Relaxed point defects in Ag5SiO4 (Pnnm)

Each is one defect in a periodic cell, named by the atoms that it adds and removes. Nearby atoms may have rearranged, and its site needn't be the most stable one. Unless it was free, the lattice is the bulk crystal's, which may come from another functional.

One Ag vacancy (Ag39O32Si8), relaxed in r2SCAN:
79
Lattice="8.9621 0 6.2996 0 -10.0361 -6.2996 17.9241 -20.0723 -12.5991" pbc="T T T"
Si 20.26 -28.92 -15.792
Ag 16.942 -24.06 -14.704
Ag 18.955 -26.217 -14.613
Ag 14.104 -23.882 -14.367
Ag 23.352 -28.935 -14.12
O 23.251 -27.145 -12.624
O 20.244 -25.617 -12.643
Si 20.013 -23.989 -12.624
Ag 16.038 -20.925 -12.57
O 25.51 -26.695 -11.284
O 19.192 -23.612 -11.243
Ag 18.492 -21.319 -11.199
Ag 17.423 -18.811 -11.219
Ag 14.418 -18.838 -11.073
Ag 23.149 -23.913 -10.874
O 14.763 -21.666 -10.796
O 12.117 -18.462 -10.811
Ag 20.673 -24.035 -9.499
O 20.061 -20.53 -9.488
O 18.805 -18.127 -9.48
Ag 15.19 -16.12 -9.469
Ag 6.275 -16.04 -9.525
O 15.8 -19.627 -9.441
Si 11.305 -18.852 -9.437
O 23.752 -21.666 -8.103
O 21.075 -18.491 -8.119
Ag 12.804 -16.228 -8.109
Ag 5.115 -13.866 -8.092
Ag 21.474 -21.268 -7.835
Ag 14.46 -18.746 -7.827
Ag 18.51 -21.232 -7.692
Ag 17.385 -18.78 -7.693
O 16.668 -16.534 -7.711
Ag 8.103 -13.774 -7.676
O 10.353 -13.387 -7.703
Ag 9.783 -16.335 -7.55
O 11.437 -15.449 -6.387
Si 11.184 -13.825 -6.356
Ag 19.825 -19.22 -6.286
O 14.409 -16.999 -6.331
Si 15.843 -16.176 -6.329
O 15.608 -14.544 -6.324
O 12.6 -12.995 -6.308
Ag 7.072 -10.831 -6.313
O 16.674 -16.588 -4.973
O 10.335 -13.469 -4.98
Ag 9.469 -11.306 -4.903
Ag 8.432 -8.785 -4.914
Ag 12.457 -11.252 -4.78
Ag 5.489 -8.691 -4.77
Ag 21.754 -16.225 -4.608
Ag 14.04 -13.867 -4.581
O 3.168 -8.451 -4.551
Ag 16.881 -13.804 -4.549
O 5.815 -11.643 -4.539
Ag 18.886 -16.093 -4.33
O 8.095 -12.009 -3.16
Si 6.644 -11.245 -3.18
O 6.843 -9.599 -3.182
Ag 11.66 -14.032 -3.142
O 17.02 -12.02 -3.101
Si 15.572 -11.23 -3.123
O 11.086 -10.457 -3.141
O 9.859 -8.027 -3.122
O 14.734 -11.615 -1.765
O 12.141 -8.424 -1.779
Ag 3.87 -6.238 -1.788
Ag 12.408 -11.368 -1.537
Ag 9.5 -11.337 -1.376
Ag 8.389 -8.884 -1.415
O 7.579 -6.684 -1.408
O 1.245 -3.519 -1.381
Si 6.744 -6.245 -0.06
O 6.511 -4.622 -0.081
Ag 10.859 -9.23 -0.028
O 3.516 -3.079 -0.025
Ag 3.507 -1.341 1.513
Ag 8.979 -5.044 1.624
Ag 12.722 -6.212 1.722
